Relaxed surfaces of ZrNBr (R-3m)

Miller indices refer to the conventional cell with roughly a = 3.6 Å, c = 29.7 Å. A slab's termination, or an adsorbate's site, needn't be the most stable one. Unless it was free, the lattice is the bulk crystal's, which may come from another functional.

A (0001) slab (4 Br, 4 N and 4 Zr atoms), relaxed in r2SCAN+rVV10:
12
Lattice="3.644 0 0 -1.822 3.1558 0 0 0 31.4332" pbc="T T F"
Br 0 0 7.552
Zr 0 2.104 9.528
N 1.822 1.052 9.964
N 0 2.104 11.69
Zr 1.822 1.052 12.124
Br 0 0 14.098
Br 0 2.104 17.335
Zr 1.822 1.052 19.309
N 0 0 19.744
N 1.822 1.052 21.47
Zr 0 0 21.905
Br 0 2.104 23.881

A (0001) slab (6 Br, 6 N and 6 Zr atoms), relaxed in r2SCAN+rVV10 with the first 6 atoms held:
18
Lattice="3.644 0 0 -1.822 3.1558 0 0 0 41.3182" pbc="T T F"
Br 0 2.104 17.385
Zr 1.822 1.052 19.362
N 0 0 19.797
N 1.822 1.052 21.521
Zr 0 0 21.956
Br 0 2.104 23.933
Br 0 0 7.593
Zr 0 2.104 9.569
N 1.822 1.052 10.004
N 0 2.104 11.73
Zr 1.822 1.052 12.165
Br 0 0 14.143
Br 1.822 1.052 27.176
Zr 0 0 29.153
N 0 2.104 29.588
N 0 0 31.314
Zr 0 2.104 31.749
Br 1.822 1.052 33.726
